Relaxed structures from a DFT study of SiH4 adsorbed on Si-terminated tetragonal MoSi2(112) precovered with 16.9 Si per nm²

They can include metastable forms and reference structures, such as a clean host or a free molecule. Learned potentials proposed many of the starting structures, and made any amorphous part.

A slab (H4Mo24Si82), relaxed in rev-vdW-DF2 with the first 48 atoms held:
110
Lattice="12.8556 0 0 -3.222 9.6417 0 0 0 27.5" pbc="T T F"
Si 3.178 3.18 6
Si 9.606 3.18 6
Si -0.039 6.394 6
Si 6.389 6.394 6
Si 3.172 9.608 6
Si 9.6 9.608 6
Si 5.609 2.397 6.673
Si 12.036 2.397 6.673
Si 2.392 5.611 6.673
Si 8.82 5.611 6.673
Si -0.825 8.825 6.673
Si 5.603 8.825 6.673
Mo 1.581 1.583 7.321
Mo 8.009 1.583 7.321
Mo 4.793 4.797 7.321
Mo 11.22 4.797 7.321
Mo 1.576 8.011 7.321
Mo 8.004 8.011 7.321
Si 3.982 0.769 7.968
Si 10.41 0.769 7.968
Si 0.765 3.983 7.968
Si 7.193 3.983 7.968
Si 3.977 7.197 7.968
Si 10.404 7.197 7.968
Si 3.196 3.199 8.641
Si 9.624 3.199 8.641
Si -0.02 6.413 8.641
Si 6.407 6.413 8.641
Si 3.191 9.627 8.641
Si 9.619 9.627 8.641
Mo 5.597 2.385 9.289
Mo 12.024 2.385 9.289
Mo 2.38 5.599 9.289
Mo 8.808 5.599 9.289
Mo -0.836 8.813 9.289
Mo 5.591 8.813 9.289
Si 1.57 1.571 9.937
Si 7.997 1.571 9.937
Si 4.781 4.785 9.937
Si 11.209 4.785 9.937
Si 1.564 7.999 9.937
Si 7.992 7.999 9.937
Si 4 0.787 10.609
Si 10.428 0.787 10.609
Si 0.784 4.001 10.609
Si 7.212 4.001 10.609
Si 3.995 7.215 10.609
Si 10.423 7.215 10.609
Mo 3.184 3.183 11.292
Mo 9.602 3.179 11.284
Mo -0.007 6.389 11.305
Mo 6.41 6.424 11.298
Mo 3.162 9.624 11.271
Mo 9.618 9.633 11.261
Si 5.578 2.409 11.887
Si 12.023 2.415 11.896
Si 2.381 5.606 11.922
Si -0.807 8.783 11.906
Si 5.593 8.822 11.924
Si 8.841 5.579 11.992
Si 1.632 7.972 12.532
Si 8.019 8.084 12.471
Si 1.589 1.596 12.562
Si 7.991 1.598 12.605
Si 4.785 4.824 12.622
Si 11.163 4.782 12.737
Mo 10.404 0.855 13.217
Mo 7.118 3.981 13.211
Mo -2.357 7.248 13.187
Mo 4.014 7.25 13.192
Mo 4.059 0.736 13.307
Mo 0.818 3.958 13.284
Si 6.735 6.406 13.79
Si 3.183 9.55 13.782
Si 9.48 9.575 13.807
Si 3.22 3.141 13.854
Si 9.454 3.197 13.873
Si 0.038 6.386 13.897
Si -1.188 9.357 14.447
Si 11.646 2.918 14.547
Si 2.902 5.369 14.538
Si 5.962 2.158 14.622
Si 5.405 9.447 14.656
Si 8.734 7.352 14.985
Si 1.094 8.349 15.081
Si 1.218 2.526 15.441
Si 6.033 4.644 15.488
Si 11.097 0.08 15.596
Si 5.32 6.941 15.608
Si -1.704 6.552 15.671
Si 3.439 1.572 15.793
Si 8.216 3.841 15.888
Si 0.51 4.894 15.982
Si 3.114 7.596 16.179
Si -0.866 8.641 16.637
Si -0.276 1.313 16.948
Si 6.882 2.097 16.863
Si 11.628 3.504 16.916
Si 2.652 5.334 16.938
Si 4.465 9.519 16.889
Si 4.711 3.277 16.956
Si 9.819 5.135 17.049
Si 6.577 8.351 17.049
Si 8.855 7.361 17.423
Si -2.544 9.152 18.292
H -0.455 6.146 18.853
H 1.201 7.891 19.226
Si 0.452 6.769 19.865
H 1.414 5.741 20.357
H -0.364 7.288 20.999

A slab (H4Mo24Si82), relaxed in rev-vdW-DF2 with the first 48 atoms held:
110
Lattice="12.8556 0 0 -3.222 9.6417 0 0 0 27.5" pbc="T T F"
Si 3.178 3.18 6
Si 9.606 3.18 6
Si -0.039 6.394 6
Si 6.389 6.394 6
Si 3.172 9.608 6
Si 9.6 9.608 6
Si 5.609 2.397 6.673
Si 12.036 2.397 6.673
Si 2.392 5.611 6.673
Si 8.82 5.611 6.673
Si -0.825 8.825 6.673
Si 5.603 8.825 6.673
Mo 1.581 1.583 7.321
Mo 8.009 1.583 7.321
Mo 4.793 4.797 7.321
Mo 11.22 4.797 7.321
Mo 1.576 8.011 7.321
Mo 8.004 8.011 7.321
Si 3.982 0.769 7.968
Si 10.41 0.769 7.968
Si 0.765 3.983 7.968
Si 7.193 3.983 7.968
Si 3.977 7.197 7.968
Si 10.404 7.197 7.968
Si 3.196 3.199 8.641
Si 9.624 3.199 8.641
Si -0.02 6.413 8.641
Si 6.407 6.413 8.641
Si 3.191 9.627 8.641
Si 9.619 9.627 8.641
Mo 5.597 2.385 9.289
Mo 12.024 2.385 9.289
Mo 2.38 5.599 9.289
Mo 8.808 5.599 9.289
Mo -0.836 8.813 9.289
Mo 5.591 8.813 9.289
Si 1.57 1.571 9.937
Si 7.997 1.571 9.937
Si 4.781 4.785 9.937
Si 11.209 4.785 9.937
Si 1.564 7.999 9.937
Si 7.992 7.999 9.937
Si 4 0.787 10.609
Si 10.428 0.787 10.609
Si 0.784 4.001 10.609
Si 7.212 4.001 10.609
Si 3.995 7.215 10.609
Si 10.423 7.215 10.609
Mo 3.184 3.183 11.291
Mo 9.602 3.18 11.284
Mo -0.007 6.389 11.303
Mo 6.41 6.424 11.297
Mo 3.162 9.624 11.271
Mo 9.618 9.632 11.263
Si 5.578 2.409 11.889
Si 12.024 2.415 11.896
Si 2.381 5.606 11.923
Si -0.807 8.784 11.908
Si 5.592 8.823 11.925
Si 8.84 5.579 11.993
Si 1.632 7.972 12.531
Si 8.018 8.083 12.473
Si 1.59 1.596 12.563
Si 7.992 1.599 12.606
Si 4.784 4.823 12.622
Si 11.163 4.782 12.736
Mo 10.404 0.857 13.214
Mo 7.116 3.981 13.214
Mo -2.358 7.248 13.185
Mo 4.014 7.25 13.192
Mo 4.058 0.735 13.305
Mo 0.817 3.958 13.278
Si 6.727 6.405 13.79
Si 3.184 9.55 13.781
Si 9.486 9.575 13.809
Si 3.217 3.146 13.852
Si 9.453 3.199 13.874
Si 0.037 6.387 13.895
Si 11.647 2.917 14.545
Si 2.897 5.372 14.545
Si -1.183 9.351 14.46
Si 5.961 2.157 14.626
Si 5.407 9.451 14.656
Si 8.731 7.348 14.978
Si 1.099 8.35 15.077
Si 1.217 2.537 15.444
Si 6.028 4.642 15.495
Si 11.101 0.088 15.592
Si 5.317 6.939 15.612
Si -1.705 6.548 15.665
Si 3.439 1.58 15.782
Si 8.213 3.843 15.891
Si 0.5 4.903 15.978
Si 3.114 7.6 16.185
Si -0.852 8.622 16.65
Si -0.277 1.323 16.947
Si 6.887 2.094 16.864
Si 11.623 3.511 16.913
Si 2.63 5.344 16.949
Si 4.47 9.519 16.892
Si 4.718 3.26 16.965
Si 9.816 5.141 17.047
Si 6.58 8.357 17.037
Si 8.854 7.366 17.414
Si -2.547 9.152 18.28
H 6.934 4.764 18.858
H 5.11 6.378 18.89
Si 6.036 5.57 19.738
H 5.243 4.662 20.614
H 6.867 6.491 20.568

A slab (H4Mo24Si82), relaxed in rev-vdW-DF2 with the first 48 atoms held:
110
Lattice="12.8556 0 0 -3.222 9.6417 0 0 0 27.5" pbc="T T F"
Si 3.178 3.18 6
Si 9.606 3.18 6
Si -0.039 6.394 6
Si 6.389 6.394 6
Si 3.172 9.608 6
Si 9.6 9.608 6
Si 5.609 2.397 6.673
Si 12.036 2.397 6.673
Si 2.392 5.611 6.673
Si 8.82 5.611 6.673
Si -0.825 8.825 6.673
Si 5.603 8.825 6.673
Mo 1.581 1.583 7.321
Mo 8.009 1.583 7.321
Mo 4.793 4.797 7.321
Mo 11.22 4.797 7.321
Mo 1.576 8.011 7.321
Mo 8.004 8.011 7.321
Si 3.982 0.769 7.968
Si 10.41 0.769 7.968
Si 0.765 3.983 7.968
Si 7.193 3.983 7.968
Si 3.977 7.197 7.968
Si 10.404 7.197 7.968
Si 3.196 3.199 8.641
Si 9.624 3.199 8.641
Si -0.02 6.413 8.641
Si 6.407 6.413 8.641
Si 3.191 9.627 8.641
Si 9.619 9.627 8.641
Mo 5.597 2.385 9.289
Mo 12.024 2.385 9.289
Mo 2.38 5.599 9.289
Mo 8.808 5.599 9.289
Mo -0.836 8.813 9.289
Mo 5.591 8.813 9.289
Si 1.57 1.571 9.937
Si 7.997 1.571 9.937
Si 4.781 4.785 9.937
Si 11.209 4.785 9.937
Si 1.564 7.999 9.937
Si 7.992 7.999 9.937
Si 4 0.787 10.609
Si 10.428 0.787 10.609
Si 0.784 4.001 10.609
Si 7.212 4.001 10.609
Si 3.995 7.215 10.609
Si 10.423 7.215 10.609
Mo 3.184 3.183 11.292
Mo 9.603 3.179 11.284
Mo -0.007 6.389 11.304
Mo 6.41 6.423 11.295
Mo 3.161 9.625 11.271
Mo 9.618 9.633 11.262
Si 5.578 2.41 11.888
Si 12.024 2.415 11.897
Si 2.38 5.606 11.921
Si -0.808 8.784 11.909
Si 5.593 8.822 11.923
Si 8.84 5.579 11.992
Si 1.631 7.972 12.532
Si 8.019 8.083 12.471
Si 1.59 1.596 12.564
Si 7.992 1.598 12.605
Si 4.785 4.824 12.621
Si 11.163 4.782 12.738
Mo 10.404 0.854 13.215
Mo 7.118 3.981 13.209
Mo -2.358 7.247 13.188
Mo 4.014 7.25 13.188
Mo 4.057 0.736 13.309
Mo 0.818 3.958 13.285
Si 6.728 6.407 13.786
Si 3.183 9.551 13.781
Si 9.485 9.574 13.808
Si 3.217 3.143 13.855
Si 9.456 3.196 13.872
Si 0.036 6.386 13.898
Si 11.648 2.912 14.546
Si 2.899 5.373 14.536
Si -1.186 9.352 14.464
Si 5.961 2.161 14.623
Si 5.405 9.447 14.656
Si 8.729 7.348 14.98
Si 1.096 8.35 15.078
Si 1.214 2.531 15.451
Si 6.036 4.646 15.484
Si 11.096 0.075 15.593
Si 5.312 6.941 15.605
Si -1.708 6.549 15.67
Si 3.438 1.58 15.795
Si 8.217 3.839 15.886
Si 0.506 4.897 15.985
Si 3.11 7.607 16.184
Si -0.856 8.624 16.656
Si -0.286 1.311 16.947
Si 6.881 2.1 16.864
Si 11.626 3.504 16.915
Si 2.649 5.349 16.936
Si 4.465 9.523 16.889
Si 4.714 3.285 16.954
Si 9.817 5.133 17.05
Si 6.572 8.348 17.044
Si 8.844 7.353 17.416
Si -2.561 9.142 18.284
H 2.214 2.369 18.686
H 0.637 4.048 19.471
Si 1.773 3.165 19.873
H 2.91 3.995 20.362
H 1.322 2.234 20.945

A slab (H4Mo24Si82), relaxed in rev-vdW-DF2 with the first 48 atoms held:
110
Lattice="12.8556 0 0 -3.222 9.6417 0 0 0 27.5" pbc="T T F"
Si 3.178 3.18 6
Si 9.606 3.18 6
Si -0.039 6.394 6
Si 6.389 6.394 6
Si 3.172 9.608 6
Si 9.6 9.608 6
Si 5.609 2.397 6.673
Si 12.036 2.397 6.673
Si 2.392 5.611 6.673
Si 8.82 5.611 6.673
Si -0.825 8.825 6.673
Si 5.603 8.825 6.673
Mo 1.581 1.583 7.321
Mo 8.009 1.583 7.321
Mo 4.793 4.797 7.321
Mo 11.22 4.797 7.321
Mo 1.576 8.011 7.321
Mo 8.004 8.011 7.321
Si 3.982 0.769 7.968
Si 10.41 0.769 7.968
Si 0.765 3.983 7.968
Si 7.193 3.983 7.968
Si 3.977 7.197 7.968
Si 10.404 7.197 7.968
Si 3.196 3.199 8.641
Si 9.624 3.199 8.641
Si -0.02 6.413 8.641
Si 6.407 6.413 8.641
Si 3.191 9.627 8.641
Si 9.619 9.627 8.641
Mo 5.597 2.385 9.289
Mo 12.024 2.385 9.289
Mo 2.38 5.599 9.289
Mo 8.808 5.599 9.289
Mo -0.836 8.813 9.289
Mo 5.591 8.813 9.289
Si 1.57 1.571 9.937
Si 7.997 1.571 9.937
Si 4.781 4.785 9.937
Si 11.209 4.785 9.937
Si 1.564 7.999 9.937
Si 7.992 7.999 9.937
Si 4 0.787 10.609
Si 10.428 0.787 10.609
Si 0.784 4.001 10.609
Si 7.212 4.001 10.609
Si 3.995 7.215 10.609
Si 10.423 7.215 10.609
Mo 3.184 3.183 11.292
Mo 9.602 3.179 11.284
Mo -0.008 6.389 11.304
Mo 6.41 6.423 11.295
Mo 3.162 9.625 11.271
Mo 9.618 9.632 11.262
Si 5.578 2.41 11.888
Si 12.024 2.415 11.897
Si 2.38 5.606 11.922
Si -0.808 8.784 11.908
Si 5.593 8.823 11.923
Si 8.841 5.58 11.992
Si 1.631 7.972 12.531
Si 8.02 8.084 12.472
Si 1.59 1.595 12.564
Si 7.992 1.599 12.606
Si 4.784 4.823 12.622
Si 11.164 4.782 12.739
Mo 10.404 0.854 13.215
Mo 7.118 3.982 13.209
Mo -2.358 7.247 13.187
Mo 4.014 7.251 13.189
Mo 4.057 0.736 13.307
Mo 0.818 3.958 13.281
Si 6.729 6.409 13.785
Si 3.182 9.551 13.781
Si 9.485 9.576 13.809
Si 3.215 3.143 13.855
Si 9.457 3.197 13.873
Si 0.037 6.382 13.9
Si 2.897 5.374 14.54
Si -1.185 9.348 14.459
Si 5.96 2.161 14.622
Si 11.65 2.914 14.55
Si 5.406 9.449 14.656
Si 8.73 7.35 14.98
Si 1.098 8.347 15.076
Si 1.217 2.539 15.456
Si 6.039 4.651 15.482
Si 11.096 0.079 15.594
Si 5.315 6.945 15.605
Si -1.707 6.551 15.67
Si 3.437 1.574 15.791
Si 8.216 3.837 15.886
Si 0.511 4.894 15.995
Si 3.111 7.602 16.184
Si -0.853 8.627 16.653
Si -0.284 1.315 16.947
Si 6.875 2.103 16.867
Si 4.708 3.29 16.94
Si 11.626 3.508 16.921
Si 2.651 5.342 16.947
Si 4.46 9.525 16.888
Si 9.816 5.134 17.046
Si 6.571 8.354 17.045
Si 8.841 7.352 17.417
Si -2.562 9.141 18.273
H 1.954 2.544 18.697
H 3.712 1.072 19.52
Si 2.794 2.19 19.884
H 3.59 3.386 20.286
H 1.907 1.777 21.008
